Relaxed structures from a DFT study of Nb on Ga's site in GaN (P63mc)

They can include metastable forms and reference structures, such as a clean host or a free molecule. Learned potentials proposed many of the starting structures, and made any amorphous part.

A periodic cell (Ga77N78Nb, net moment 2 μB), relaxed in HSE06:
156
Lattice="11.1438 -2.7574 5.1846 -1.592 -8.2721 10.3692 6.3679 -5.5148 -10.3692" pbc="T T T"
N 7.961 -6.44 -8.414
Ga 6.365 -7.35 -7.779
N 9.541 -7.356 -5.823
N 12.696 -7.358 -5.828
N 6.365 -7.349 -5.826
N 4.771 -4.599 -5.82
Ga 6.377 -9.184 -5.193
Ga 4.773 -6.433 -5.185
Ga 7.956 -6.432 -5.186
Ga 11.123 -6.434 -5.183
N 6.385 -9.179 -3.244
N 9.554 -9.19 -3.23
N 12.734 -9.191 -3.233
N 15.914 -9.196 -3.23
N 4.776 -6.437 -3.231
N 7.964 -6.429 -3.233
N 11.14 -6.434 -3.23
N 3.185 -3.683 -3.232
N 6.368 -3.678 -3.236
Ga 4.778 -10.055 -2.616
Ga 7.963 -10.11 -2.592
Ga 11.145 -10.111 -2.593
Ga 14.324 -10.111 -2.592
Ga 9.551 -7.352 -2.592
Ga 12.731 -7.354 -2.59
Ga 15.921 -7.351 -2.594
Ga 6.374 -7.344 -2.594
Ga 4.779 -4.598 -2.596
Ga 7.961 -4.592 -2.598
N 6.511 -12.948 -0.68
N 4.777 -9.948 -0.679
N 7.961 -10.112 -0.636
N 11.147 -10.109 -0.638
N 14.326 -10.108 -0.64
N 9.555 -7.352 -0.638
N 12.735 -7.352 -0.638
N 3.168 -7.317 -0.64
N 6.386 -7.322 -0.642
N 4.785 -4.599 -0.642
N 7.966 -4.587 -0.644
N 11.146 -4.598 -0.644
N 3.207 -1.867 -0.643
Nb 4.776 -11.95 -0.172
Ga 8.015 -11.955 0.007
Ga 11.164 -11.946 0.003
Ga 14.328 -11.943 -0.007
Ga 9.556 -9.189 0.001
Ga 12.735 -9.188 0
Ga 3.163 -9.142 0.006
Ga 6.391 -9.145 0.007
Ga 4.78 -6.43 -0.003
Ga 7.971 -6.419 0
Ga 11.145 -6.434 0.001
Ga 14.328 -6.436 -0.001
Ga 3.194 -3.692 -0.001
Ga 6.372 -3.677 -0.003
Ga 9.557 -3.68 -0.009
Ga 1.625 -0.961 0.005
N 9.545 -14.705 1.95
N 14.314 -11.935 1.942
N 9.548 -3.695 1.94
N 4.775 -11.95 1.988
N 7.967 -11.949 1.957
N 11.145 -11.947 1.958
N 3.181 -9.186 1.956
N 6.371 -9.189 1.957
N 9.551 -9.191 1.955
N 12.73 -9.186 1.953
N 1.587 -6.432 1.959
N 4.777 -6.435 1.952
N 7.959 -6.438 1.953
N 11.142 -6.434 1.955
N 3.185 -3.68 1.953
N 6.367 -3.678 1.952
Ga 6.365 -12.866 2.591
Ga 9.555 -12.869 2.596
Ga 12.736 -12.866 2.594
Ga 4.776 -10.115 2.591
Ga 7.96 -10.111 2.594
Ga 11.142 -10.109 2.594
Ga 14.321 -10.099 2.592
Ga 6.367 -7.354 2.596
Ga 9.551 -7.354 2.593
Ga 12.734 -7.35 2.593
Ga 3.184 -7.35 2.593
Ga 1.592 -4.593 2.59
Ga 4.776 -4.598 2.591
Ga 7.955 -4.604 2.592
Ga 11.143 -4.596 2.592
Ga 3.183 -1.841 2.593
Ga 6.356 -1.839 2.589
N 14.184 -15.704 4.504
N 1.596 -10.113 4.543
N 7.96 -10.11 4.548
N 11.141 -10.108 4.549
N 3.185 -7.354 4.544
N 6.363 -7.362 4.549
N 9.551 -7.355 4.548
N 12.73 -7.343 4.548
N 1.594 -4.594 4.541
N 4.77 -4.6 4.545
N 7.936 -4.626 4.544
N 11.142 -4.59 4.549
N 6.373 -12.868 4.551
N 9.551 -12.867 4.55
N 12.737 -12.867 4.55
N 4.775 -10.108 4.551
Ga 12.68 -14.712 5.191
Ga 4.775 -11.95 5.174
Ga 7.959 -11.947 5.187
Ga 11.141 -11.945 5.187
Ga 3.185 -9.192 5.183
Ga 6.365 -9.198 5.187
Ga 9.549 -9.192 5.188
Ga 12.723 -9.176 5.189
Ga 7.952 -6.452 5.189
Ga 1.6 -6.43 5.176
Ga 4.776 -6.436 5.183
Ga 11.139 -6.432 5.187
Ga 3.183 -3.677 5.185
Ga 6.359 -3.681 5.182
Ga 9.517 -3.716 5.19
N 12.727 -14.706 7.14
N 7.962 -11.943 7.142
N 11.144 -11.945 7.143
N 3.185 -9.191 7.138
N 6.371 -9.194 7.143
N 9.553 -9.19 7.144
N 1.612 -6.427 7.125
N 4.783 -6.433 7.135
N 7.963 -6.438 7.143
N 11.141 -6.434 7.142
Ga 9.552 -12.868 7.774
Ga 12.737 -12.868 7.775
Ga 1.599 -10.121 7.774
Ga 4.777 -10.114 7.772
Ga 7.964 -10.108 7.785
Ga 11.141 -10.108 7.786
Ga 0.049 -7.38 7.752
Ga 3.197 -7.353 7.775
Ga 6.37 -7.354 7.775
Ga 9.554 -7.355 7.786
N 4.781 -10.114 9.725
N 7.969 -10.105 9.747
N 11.141 -10.108 9.747
N 3.224 -7.357 9.727
N 6.378 -7.352 9.725
N 9.557 -7.356 9.747
Ga 11.147 -11.958 10.361
Ga 3.192 -9.195 10.365
Ga 6.365 -9.188 10.36
Ga 9.555 -9.189 10.401
N 11.148 -11.969 12.309
N 6.349 -9.184 12.309
N 9.553 -9.191 12.398
Ga 7.912 -10.136 12.937

A periodic cell (Ga77N78Nb, charge +1, net moment 1 μB), relaxed in HSE06:
156
Lattice="11.1438 -2.7574 5.1846 -1.592 -8.2721 10.3692 6.3679 -5.5148 -10.3692" pbc="T T T"
N 7.958 -6.435 -8.417
Ga 6.368 -7.357 -7.777
N 6.365 -7.355 -5.824
N 9.539 -7.361 -5.827
N 12.734 -7.343 -5.822
N 4.768 -4.598 -5.822
Ga 6.369 -9.192 -5.186
Ga 11.119 -6.471 -5.182
Ga 4.777 -6.435 -5.184
Ga 7.95 -6.436 -5.185
N 6.373 -9.19 -3.233
N 9.555 -9.192 -3.229
N 12.734 -9.191 -3.229
N 15.921 -9.196 -3.232
N 4.777 -6.434 -3.23
N 7.959 -6.432 -3.232
N 11.142 -6.436 -3.238
N 3.186 -3.674 -3.232
N 6.366 -3.676 -3.229
Ga 4.791 -10.114 -2.596
Ga 7.962 -10.111 -2.596
Ga 11.144 -10.112 -2.587
Ga 14.329 -10.111 -2.593
Ga 6.369 -7.353 -2.593
Ga 9.545 -7.355 -2.593
Ga 12.734 -7.357 -2.591
Ga 15.926 -7.363 -2.587
Ga 4.775 -4.595 -2.593
Ga 7.952 -4.597 -2.587
N 6.372 -12.871 -0.641
N 4.806 -10.116 -0.641
N 7.967 -10.11 -0.643
N 11.147 -10.112 -0.625
N 14.33 -10.11 -0.64
N 3.181 -7.354 -0.638
N 6.368 -7.352 -0.639
N 9.551 -7.349 -0.642
N 12.733 -7.349 -0.641
N 4.776 -4.594 -0.639
N 7.959 -4.594 -0.637
N 11.144 -4.595 -0.64
N 3.185 -1.837 -0.641
Ga 4.787 -11.954 0.001
Ga 7.956 -11.945 -0.01
Ga 11.146 -11.949 0.009
Ga 14.335 -11.946 -0.007
Ga 3.261 -9.179 0.016
Ga 6.387 -9.188 0.001
Ga 9.55 -9.185 -0.01
Ga 12.744 -9.187 -0.01
Ga 4.783 -6.427 0
Ga 7.959 -6.431 0
Ga 11.142 -6.435 0
Ga 14.325 -6.436 0.002
Ga 3.189 -3.671 -0.002
Ga 6.368 -3.677 0
Ga 9.55 -3.678 0.001
Ga 1.594 -0.921 -0.002
N 9.548 -14.717 1.948
N 7.944 -11.941 1.946
N 9.54 -9.18 1.945
N 12.747 -9.184 1.946
N 1.593 -6.436 1.948
N 11.146 -11.95 2.008
N 4.771 -11.948 1.953
N 14.34 -11.947 1.954
N 3.193 -9.191 1.959
N 6.368 -9.188 1.955
N 4.774 -6.433 1.953
N 7.955 -6.43 1.953
N 11.143 -6.435 1.952
N 3.182 -3.681 1.952
N 6.366 -3.676 1.955
N 9.553 -3.681 1.953
Ga 9.513 -12.886 2.543
Ga 12.771 -12.887 2.547
Ga 11.142 -10.067 2.544
Ga 6.357 -12.871 2.589
Ga 4.786 -10.113 2.6
Ga 7.956 -10.105 2.592
Ga 14.333 -10.107 2.588
Ga 3.188 -7.349 2.599
Ga 6.366 -7.349 2.594
Ga 9.545 -7.341 2.589
Ga 12.739 -7.344 2.586
Ga 1.591 -4.593 2.594
Ga 4.775 -4.595 2.592
Ga 7.958 -4.593 2.592
Ga 11.146 -4.597 2.59
Ga 3.175 -1.846 2.586
Ga 6.367 -1.842 2.588
N 14.348 -15.644 4.543
N 6.342 -12.87 4.543
N 9.471 -12.875 4.519
N 1.593 -10.109 4.547
N 7.952 -10.104 4.549
N 11.119 -10.048 4.514
N 3.183 -7.351 4.548
N 6.363 -7.347 4.548
N 9.541 -7.332 4.544
N 12.739 -7.345 4.541
N 1.59 -4.6 4.546
N 4.774 -4.593 4.547
N 7.957 -4.587 4.547
N 11.151 -4.6 4.543
N 12.828 -12.913 4.551
N 4.773 -10.109 4.551
Nb 11.17 -11.978 5.084
Ga 12.765 -14.773 5.197
Ga 4.758 -11.947 5.189
Ga 7.893 -11.934 5.198
Ga 3.184 -9.186 5.191
Ga 6.356 -9.181 5.19
Ga 12.757 -9.158 5.188
Ga 9.514 -9.147 5.196
Ga 1.592 -6.435 5.189
Ga 4.773 -6.431 5.189
Ga 7.948 -6.422 5.188
Ga 11.144 -6.431 5.184
Ga 3.179 -3.686 5.186
Ga 6.363 -3.681 5.187
Ga 9.561 -3.693 5.185
N 12.739 -14.715 7.14
N 11.153 -11.958 7.13
N 7.958 -11.948 7.143
N 3.184 -9.188 7.143
N 6.368 -9.189 7.144
N 9.552 -9.194 7.141
N 1.594 -6.435 7.142
N 4.776 -6.433 7.145
N 7.957 -6.435 7.142
N 11.143 -6.438 7.137
Ga 9.538 -12.883 7.786
Ga 12.765 -12.886 7.794
Ga 1.592 -10.109 7.775
Ga 4.775 -10.11 7.777
Ga 7.957 -10.108 7.783
Ga 11.149 -10.097 7.785
Ga 0.003 -7.356 7.774
Ga 3.186 -7.351 7.783
Ga 6.366 -7.351 7.784
Ga 9.551 -7.349 7.78
N 4.778 -10.112 9.731
N 7.962 -10.112 9.733
N 11.144 -10.112 9.73
N 3.189 -7.351 9.745
N 6.368 -7.352 9.746
N 9.554 -7.355 9.731
Ga 11.143 -11.949 10.369
Ga 3.185 -9.198 10.36
Ga 6.369 -9.198 10.363
Ga 9.552 -9.191 10.37
N 11.144 -11.95 12.32
N 6.372 -9.202 12.324
N 9.554 -9.193 12.323
Ga 7.971 -10.121 12.957

A periodic cell (Ga77N78Nb, charge +2), relaxed in HSE06:
156
Lattice="11.1438 -2.7574 5.1846 -1.592 -8.2721 10.3692 6.3679 -5.5148 -10.3692" pbc="T T T"
N 7.959 -6.436 -8.418
Ga 6.367 -7.363 -7.767
N 6.368 -7.35 -5.822
N 9.549 -7.353 -5.825
N 12.727 -7.357 -5.827
N 4.78 -4.594 -5.828
Ga 6.376 -9.189 -5.194
Ga 4.776 -6.438 -5.181
Ga 7.96 -6.438 -5.18
Ga 11.13 -6.433 -5.182
N 6.374 -9.186 -3.229
N 9.553 -9.19 -3.231
N 12.736 -9.19 -3.231
N 15.919 -9.194 -3.233
N 4.776 -6.433 -3.232
N 7.961 -6.431 -3.232
N 11.143 -6.433 -3.232
N 3.185 -3.68 -3.232
N 6.368 -3.677 -3.235
Ga 4.776 -10.082 -2.667
Ga 7.969 -10.105 -2.6
Ga 11.144 -10.111 -2.594
Ga 14.315 -10.12 -2.588
Ga 9.551 -7.351 -2.593
Ga 12.72 -7.358 -2.586
Ga 15.865 -7.384 -2.567
Ga 6.371 -7.341 -2.599
Ga 4.778 -4.595 -2.594
Ga 7.96 -4.594 -2.593
N 6.373 -12.87 -0.637
N 4.775 -10.106 -0.637
N 7.961 -10.11 -0.64
N 11.145 -10.111 -0.64
N 14.329 -10.107 -0.638
N 9.552 -7.352 -0.64
N 12.737 -7.353 -0.639
N 3.184 -7.344 -0.642
N 6.369 -7.346 -0.643
N 4.78 -4.596 -0.641
N 7.959 -4.594 -0.64
N 11.145 -4.597 -0.637
N 3.192 -1.842 -0.643
Nb 4.776 -11.949 -0.035
Ga 8.03 -11.925 0.014
Ga 11.155 -11.945 -0.002
Ga 14.324 -11.944 -0.01
Ga 9.568 -9.182 0
Ga 12.735 -9.189 0
Ga 6.424 -9.143 0.015
Ga 4.778 -6.425 0.003
Ga 7.968 -6.425 -0.001
Ga 11.144 -6.435 -0.001
Ga 14.323 -6.434 0.004
Ga 3.19 -3.688 -0.001
Ga 6.369 -3.677 -0.002
Ga 9.552 -3.684 -0.011
Ga 1.607 -0.992 0.014
N 4.776 -11.949 1.905
N 9.548 -14.705 1.953
N 7.962 -11.947 1.952
N 11.143 -11.947 1.953
N 14.322 -11.943 1.956
N 3.181 -9.191 1.952
N 6.37 -9.192 1.952
N 9.55 -9.192 1.952
N 12.733 -9.19 1.953
N 1.59 -6.434 1.955
N 4.776 -6.436 1.953
N 7.96 -6.437 1.952
N 11.143 -6.436 1.954
N 3.183 -3.679 1.951
N 6.366 -3.678 1.953
N 9.55 -3.684 1.956
Ga 6.421 -12.898 2.618
Ga 9.564 -12.872 2.598
Ga 12.729 -12.863 2.585
Ga 7.97 -10.104 2.605
Ga 11.144 -10.107 2.593
Ga 14.325 -10.097 2.586
Ga 4.776 -10.049 2.618
Ga 9.552 -7.354 2.593
Ga 12.735 -7.353 2.59
Ga 3.181 -7.338 2.597
Ga 6.37 -7.34 2.598
Ga 1.593 -4.595 2.592
Ga 4.775 -4.596 2.592
Ga 7.951 -4.602 2.586
Ga 11.143 -4.606 2.585
Ga 3.193 -1.85 2.597
Ga 6.358 -1.845 2.586
N 14.322 -15.627 4.548
N 6.366 -12.865 4.542
N 9.55 -12.868 4.547
N 12.734 -12.866 4.546
N 1.595 -10.112 4.548
N 4.777 -10.114 4.542
N 7.96 -10.11 4.549
N 11.144 -10.108 4.547
N 3.187 -7.355 4.546
N 6.366 -7.357 4.546
N 9.55 -7.353 4.547
N 12.737 -7.349 4.545
N 1.595 -4.595 4.547
N 4.775 -4.597 4.545
N 7.952 -4.6 4.543
N 11.144 -4.595 4.546
Ga 12.664 -14.683 5.199
Ga 4.776 -11.949 5.19
Ga 7.962 -11.944 5.193
Ga 11.128 -11.937 5.189
Ga 14.273 -11.899 5.199
Ga 3.181 -9.19 5.188
Ga 6.373 -9.191 5.193
Ga 9.552 -9.19 5.19
Ga 12.728 -9.181 5.186
Ga 11.142 -6.451 5.187
Ga 1.6 -6.431 5.175
Ga 4.777 -6.434 5.185
Ga 7.956 -6.447 5.187
Ga 3.186 -3.677 5.184
Ga 6.358 -3.682 5.188
Ga 9.536 -3.748 5.199
N 12.733 -14.705 7.136
N 7.959 -11.948 7.141
N 11.144 -11.949 7.141
N 3.186 -9.193 7.138
N 6.368 -9.193 7.141
N 9.552 -9.192 7.145
N 1.6 -6.432 7.14
N 4.779 -6.433 7.138
N 7.961 -6.436 7.14
N 11.143 -6.433 7.14
Ga 0.025 -7.367 7.702
Ga 9.549 -12.868 7.777
Ga 12.727 -12.863 7.787
Ga 1.602 -10.119 7.77
Ga 4.778 -10.113 7.776
Ga 7.96 -10.11 7.779
Ga 11.142 -10.109 7.78
Ga 3.197 -7.357 7.77
Ga 6.368 -7.355 7.774
Ga 9.551 -7.355 7.78
N 4.776 -10.111 9.73
N 7.96 -10.11 9.742
N 11.146 -10.111 9.742
N 3.191 -7.357 9.727
N 6.37 -7.353 9.731
N 9.554 -7.351 9.742
Ga 11.143 -11.956 10.36
Ga 3.191 -9.196 10.371
Ga 6.362 -9.189 10.358
Ga 9.553 -9.191 10.354
N 11.145 -11.957 12.325
N 6.36 -9.188 12.325
N 9.552 -9.191 12.351
Ga 7.936 -10.124 12.887

A periodic cell (Ga77N78Nb, charge +2), relaxed in HSE06:
156
Lattice="11.1438 -2.7574 5.1846 -1.592 -8.2721 10.3692 6.3679 -5.5148 -10.3692" pbc="T T T"
N 7.959 -6.436 -8.417
Ga 6.367 -7.354 -7.778
N 6.368 -7.354 -5.826
N 9.544 -7.358 -5.828
N 12.736 -7.353 -5.825
N 4.773 -4.596 -5.826
Ga 6.37 -9.191 -5.185
Ga 11.128 -6.506 -5.171
Ga 4.779 -6.435 -5.186
Ga 7.951 -6.44 -5.183
N 6.371 -9.191 -3.232
N 9.554 -9.193 -3.23
N 12.735 -9.191 -3.23
N 15.92 -9.193 -3.234
N 4.778 -6.433 -3.232
N 7.961 -6.433 -3.232
N 11.144 -6.437 -3.234
N 3.186 -3.674 -3.233
N 6.367 -3.676 -3.233
Ga 4.789 -10.115 -2.601
Ga 7.96 -10.112 -2.596
Ga 11.144 -10.112 -2.591
Ga 14.329 -10.11 -2.594
Ga 6.368 -7.354 -2.595
Ga 9.539 -7.363 -2.589
Ga 12.736 -7.363 -2.584
Ga 15.93 -7.365 -2.589
Ga 4.776 -4.594 -2.595
Ga 7.944 -4.601 -2.588
N 6.368 -12.869 -0.64
N 4.784 -10.115 -0.643
N 7.962 -10.11 -0.64
N 11.146 -10.109 -0.628
N 14.331 -10.11 -0.639
N 3.186 -7.353 -0.641
N 6.37 -7.354 -0.641
N 9.553 -7.35 -0.639
N 12.737 -7.35 -0.639
N 4.776 -4.594 -0.641
N 7.962 -4.595 -0.64
N 11.148 -4.594 -0.645
N 3.184 -1.837 -0.641
Ga 4.784 -11.953 0
Ga 7.955 -11.947 -0.012
Ga 11.145 -11.949 -0.016
Ga 14.336 -11.946 -0.011
Ga 3.255 -9.168 0.013
Ga 6.38 -9.188 -0.003
Ga 9.548 -9.187 -0.011
Ga 12.744 -9.189 -0.01
Ga 4.793 -6.425 -0.001
Ga 7.96 -6.432 -0.001
Ga 11.144 -6.439 0.002
Ga 14.328 -6.438 0.004
Ga 3.193 -3.668 -0.002
Ga 6.369 -3.678 -0.002
Ga 9.548 -3.677 0.003
Ga 1.593 -0.92 -0.003
N 9.551 -14.714 1.955
N 4.773 -11.948 1.952
N 7.952 -11.946 1.954
N 11.145 -11.949 1.981
N 14.336 -11.947 1.955
N 3.186 -9.19 1.951
N 6.368 -9.19 1.952
N 9.547 -9.186 1.955
N 12.743 -9.186 1.954
N 1.595 -6.434 1.951
N 4.775 -6.435 1.951
N 7.958 -6.433 1.952
N 11.144 -6.433 1.952
N 3.185 -3.679 1.951
N 6.368 -3.678 1.953
N 9.554 -3.68 1.952
Ga 9.528 -12.882 2.516
Ga 12.761 -12.882 2.516
Ga 11.145 -10.082 2.517
Ga 6.359 -12.874 2.585
Ga 4.789 -10.115 2.597
Ga 7.954 -10.105 2.584
Ga 14.338 -10.105 2.583
Ga 3.195 -7.347 2.604
Ga 6.369 -7.349 2.592
Ga 9.549 -7.34 2.585
Ga 12.739 -7.341 2.585
Ga 1.595 -4.583 2.597
Ga 4.777 -4.597 2.592
Ga 7.96 -4.596 2.589
Ga 11.146 -4.595 2.59
Ga 3.175 -1.845 2.585
Ga 6.368 -1.849 2.584
N 14.336 -15.629 4.541
N 6.36 -12.872 4.541
N 9.546 -12.87 4.547
N 12.741 -12.87 4.547
N 1.591 -10.108 4.541
N 4.774 -10.111 4.546
N 7.958 -10.109 4.545
N 11.144 -10.106 4.547
N 3.185 -7.353 4.548
N 6.368 -7.351 4.546
N 9.553 -7.344 4.542
N 12.737 -7.346 4.541
N 1.591 -4.6 4.545
N 4.775 -4.596 4.546
N 7.962 -4.592 4.544
N 11.148 -4.596 4.542
Nb 11.144 -11.949 5.149
Ga 12.752 -14.779 5.197
Ga 4.763 -11.948 5.186
Ga 7.889 -11.926 5.198
Ga 3.187 -9.187 5.192
Ga 6.353 -9.18 5.188
Ga 9.497 -9.142 5.198
Ga 12.792 -9.143 5.198
Ga 1.597 -6.434 5.191
Ga 4.776 -6.433 5.189
Ga 7.952 -6.424 5.185
Ga 11.146 -6.426 5.186
Ga 3.18 -3.689 5.186
Ga 6.367 -3.694 5.186
Ga 9.559 -3.688 5.183
N 12.735 -14.709 7.135
N 7.957 -11.948 7.135
N 11.144 -11.949 7.088
N 3.184 -9.191 7.14
N 6.369 -9.191 7.14
N 9.55 -9.191 7.136
N 1.592 -6.436 7.14
N 4.776 -6.435 7.144
N 7.958 -6.434 7.139
N 11.145 -6.436 7.137
Ga 9.498 -12.899 7.801
Ga 12.79 -12.899 7.801
Ga 1.593 -10.109 7.775
Ga 4.774 -10.111 7.776
Ga 7.951 -10.106 7.786
Ga 11.145 -10.049 7.801
Ga 0.003 -7.356 7.775
Ga 3.184 -7.353 7.778
Ga 6.367 -7.352 7.779
Ga 9.55 -7.338 7.781
N 4.777 -10.112 9.731
N 7.963 -10.113 9.731
N 11.145 -10.114 9.725
N 3.185 -7.353 9.741
N 6.371 -7.354 9.741
N 9.555 -7.356 9.73
Ga 11.144 -11.949 10.373
Ga 3.184 -9.198 10.357
Ga 6.368 -9.199 10.359
Ga 9.549 -9.19 10.372
N 11.144 -11.949 12.318
N 6.37 -9.2 12.324
N 9.554 -9.193 12.321
Ga 7.97 -10.119 12.953

A periodic cell (Ga77N78Nb, charge +1, net moment 1 μB), relaxed in HSE06:
156
Lattice="11.1438 -2.7574 5.1846 -1.592 -8.2721 10.3692 6.3679 -5.5148 -10.3692" pbc="T T T"
N 7.959 -6.435 -8.412
Ga 6.366 -7.355 -7.772
N 6.367 -7.351 -5.823
N 9.549 -7.355 -5.824
N 12.724 -7.358 -5.83
N 4.777 -4.596 -5.827
Ga 6.374 -9.187 -5.191
Ga 4.775 -6.434 -5.185
Ga 7.96 -6.435 -5.186
Ga 11.135 -6.435 -5.186
N 6.376 -9.184 -3.231
N 9.552 -9.192 -3.231
N 12.736 -9.192 -3.234
N 15.92 -9.189 -3.231
N 4.776 -6.435 -3.232
N 7.963 -6.431 -3.234
N 11.144 -6.435 -3.234
N 3.185 -3.684 -3.234
N 6.368 -3.678 -3.236
Ga 4.776 -10.071 -2.638
Ga 7.965 -10.109 -2.598
Ga 11.145 -10.111 -2.595
Ga 14.323 -10.112 -2.591
Ga 9.553 -7.352 -2.595
Ga 12.731 -7.356 -2.593
Ga 15.905 -7.355 -2.587
Ga 6.372 -7.34 -2.598
Ga 4.778 -4.596 -2.596
Ga 7.961 -4.593 -2.597
N 6.418 -12.934 -0.664
N 7.955 -10.116 -0.639
N 11.144 -10.112 -0.641
N 14.327 -10.108 -0.639
N 4.765 -10.011 -0.635
N 9.552 -7.355 -0.641
N 12.737 -7.354 -0.642
N 3.174 -7.325 -0.64
N 6.376 -7.33 -0.643
N 4.782 -4.597 -0.642
N 7.963 -4.59 -0.644
N 11.145 -4.6 -0.644
N 3.199 -1.859 -0.644
Nb 4.794 -11.914 -0.102
Ga 8.008 -11.949 0.003
Ga 11.154 -11.947 -0.002
Ga 14.325 -11.944 -0.008
Ga 9.56 -9.189 -0.002
Ga 12.735 -9.19 -0.002
Ga 6.411 -9.136 0.012
Ga 4.778 -6.425 0.001
Ga 7.971 -6.421 -0.002
Ga 11.145 -6.437 -0.003
Ga 14.327 -6.437 -0.001
Ga 3.191 -3.692 -0.001
Ga 6.371 -3.677 -0.004
Ga 9.555 -3.683 -0.012
Ga 1.612 -0.986 0.012
N 4.779 -11.937 1.944
N 7.963 -11.949 1.947
N 9.551 -3.692 1.943
N 9.547 -14.706 1.95
N 11.143 -11.948 1.953
N 14.32 -11.94 1.953
N 3.179 -9.184 1.958
N 6.373 -9.185 1.954
N 9.551 -9.193 1.951
N 12.731 -9.19 1.951
N 1.587 -6.432 1.958
N 4.776 -6.434 1.954
N 7.961 -6.437 1.951
N 11.142 -6.438 1.951
N 3.183 -3.679 1.952
N 6.368 -3.678 1.951
Ga 6.389 -12.872 2.601
Ga 9.557 -12.871 2.593
Ga 12.732 -12.866 2.588
Ga 4.778 -10.077 2.608
Ga 7.965 -10.109 2.596
Ga 11.143 -10.109 2.592
Ga 14.323 -10.096 2.589
Ga 9.552 -7.356 2.591
Ga 12.734 -7.353 2.59
Ga 3.181 -7.341 2.597
Ga 6.37 -7.343 2.598
Ga 1.591 -4.593 2.592
Ga 4.775 -4.595 2.591
Ga 7.955 -4.603 2.587
Ga 11.143 -4.605 2.588
Ga 3.187 -1.844 2.595
Ga 6.359 -1.842 2.584
N 14.284 -15.673 4.511
N 6.368 -12.867 4.544
N 9.55 -12.869 4.545
N 12.735 -12.87 4.546
N 1.595 -10.114 4.543
N 4.776 -10.111 4.546
N 7.959 -10.113 4.546
N 11.142 -10.111 4.547
N 3.186 -7.354 4.547
N 6.365 -7.359 4.548
N 9.549 -7.358 4.546
N 12.732 -7.347 4.545
N 1.593 -4.594 4.546
N 4.774 -4.598 4.545
N 7.948 -4.613 4.542
N 11.141 -4.602 4.547
Ga 12.695 -14.706 5.186
Ga 4.775 -11.95 5.183
Ga 7.96 -11.948 5.188
Ga 11.134 -11.945 5.186
Ga 14.277 -11.889 5.199
Ga 3.181 -9.191 5.184
Ga 6.37 -9.194 5.189
Ga 9.55 -9.194 5.188
Ga 12.722 -9.177 5.188
Ga 1.598 -6.431 5.176
Ga 4.777 -6.434 5.184
Ga 7.956 -6.448 5.187
Ga 11.138 -6.444 5.187
Ga 3.185 -3.678 5.184
Ga 6.362 -3.683 5.183
Ga 9.531 -3.726 5.193
N 12.735 -14.706 7.131
N 7.961 -11.947 7.14
N 11.144 -11.948 7.139
N 3.185 -9.194 7.136
N 6.37 -9.193 7.141
N 9.552 -9.191 7.143
N 1.604 -6.431 7.133
N 4.78 -6.434 7.137
N 7.963 -6.435 7.141
N 11.141 -6.433 7.141
Ga 0.036 -7.379 7.726
Ga 9.551 -12.87 7.773
Ga 12.732 -12.867 7.778
Ga 1.6 -10.123 7.771
Ga 4.778 -10.113 7.773
Ga 7.962 -10.11 7.781
Ga 11.141 -10.11 7.782
Ga 3.196 -7.357 7.769
Ga 6.37 -7.353 7.774
Ga 9.552 -7.355 7.782
N 4.778 -10.112 9.726
N 7.965 -10.108 9.743
N 11.143 -10.111 9.744
N 3.198 -7.36 9.725
N 6.372 -7.352 9.728
N 9.554 -7.354 9.745
Ga 11.144 -11.96 10.358
Ga 3.189 -9.199 10.366
Ga 6.364 -9.189 10.357
Ga 9.554 -9.19 10.377
N 11.146 -11.967 12.314
N 6.355 -9.186 12.313
N 9.554 -9.19 12.375
Ga 7.924 -10.133 12.911
